Relaxed structures: Fm-3m Na2O(111) on P63mc CdBr2(0001) [4H polytype]

1 cell of Na2O(111) on 1 of CdBr2(0001), with [01-1] along [11-20]; the film is strained by +3.3% and +3.3% in the plane and −2.1% along its normal. The learned potential PET-MAD placed the film on the substrate, for up to three pairs of terminations. DFT then relaxed up to 6 Å on each side of the interface, with the rest of the substrate held and the rest of the film rigid, and the same atoms of each slab alone.

The interface (8 Br, 4 Cd, 12 Na and 6 O atoms), relaxed in r2SCAN+rVV10:
30
Lattice="3.99 0 0 -1.995 3.4554 0 0 0 56" pbc="T T F"
Br 0 2.3 7.277
Cd 1.996 1.148 8.838
Br 1.995 3.451 10.399
Br 1.995 1.152 13.541
Cd 0 2.304 15.112
Br 0 0 16.682
Br 0 2.304 19.847
Cd 1.995 1.152 21.418
Br 0 0 22.989
Br 2.003 1.161 26.133
Cd 0.009 2.313 27.685
Br 0.009 0.01 29.276
Na 2.008 1.187 31.708
O 0.013 2.34 32.497
Na 0.013 0.037 33.247
Na 0.012 2.343 34.834
O 0.012 0.04 35.593
Na 2.007 1.194 36.349
Na 0.012 0.042 37.931
O 2.007 1.194 38.69
Na 0.012 2.346 39.45
Na 2.007 1.194 41.017
O 0.012 2.346 41.776
Na 0.012 0.042 42.537
Na 0.012 2.346 44.104
O 0.016 0.047 44.863
Na 2.009 1.189 45.612
Na 0.014 0.047 47.184
O 2.007 1.195 47.958
Na 0.018 2.345 48.732

The strained slab of Fm-3m Na2O(111) alone (12 Na and 6 O atoms), relaxed in r2SCAN+rVV10:
18
Lattice="3.99 0 0 -1.995 3.4554 0 0 0 30.24" pbc="T T F"
Na 2.012 1.201 6.613
O 0.016 2.353 7.386
Na 0.016 0.049 8.15
Na 0.013 2.354 9.725
O 0.014 0.05 10.488
Na 2.009 1.202 11.244
Na 0.011 0.051 12.82
O 2.006 1.203 13.579
Na 0.011 2.354 14.339
Na 2.006 1.203 15.906
O 0.011 2.354 16.665
Na 0.011 0.051 17.426
Na 0.011 2.354 18.993
O 0.015 0.056 19.752
Na 2.007 1.198 20.501
Na 0.013 0.056 22.073
O 2.006 1.203 22.847
Na 0.016 2.353 23.621
